Relaxed structures from a DFT study of gaseous Hf(NH2)3(NMe2); name: triamido(dimethylamido)hafnium

They can include metastable forms and fragments. An ion may have rearranged or come apart. Learned potentials proposed many of the starting structures.

The neutral form of Hf(NH2)3(NMe2) (2 C, 12 H, 1 Hf and 4 N atoms, singlet), relaxed in ωB97X-D3(BJ):
19
pbc="F F F"
Hf 0.871 -0.27 0.35
N 0.834 -1.488 2.001
H 1.041 -1.212 2.951
H 0.68 -2.488 1.982
N 1.856 -1.244 -1.175
H 1.608 -1.262 -2.155
H 2.686 -1.809 -1.051
N 1.794 1.494 0.873
H 2.783 1.698 0.822
H 1.307 2.344 1.126
C -1.005 0.992 -1.462
N -1.015 0.2 -0.245
C -2.342 -0.091 0.246
H -1.493 1.977 -1.325
H -1.511 0.477 -2.303
H 0.034 1.197 -1.786
H -2.283 -0.692 1.165
H -2.94 -0.659 -0.495
H -2.906 0.835 0.48

The cation of Hf(NH2)3(NMe2) (2 C, 12 H, 1 Hf and 4 N atoms, charge +1, doublet), relaxed in ωB97X-D3(BJ):
19
pbc="F F F"
Hf -0.339 -0.908 0.704
N -0.181 -0.055 2.518
H 0.618 -0.128 3.139
H -0.916 0.426 3.026
N -2.22 -1.192 0.05
H -3.062 -0.773 0.429
H -2.507 -1.871 -0.648
N 0.959 -2.396 0.317
H 0.823 -3.148 -0.35
H 1.796 -2.61 0.849
C 1.455 0.706 -1.561
N 0.349 0.759 -0.64
C -0.366 2.01 -0.601
H 2.175 1.512 -1.326
H 1.089 0.895 -2.588
H 1.955 -0.269 -1.515
H -0.741 2.26 -1.61
H -1.209 1.964 0.101
H 0.32 2.819 -0.293
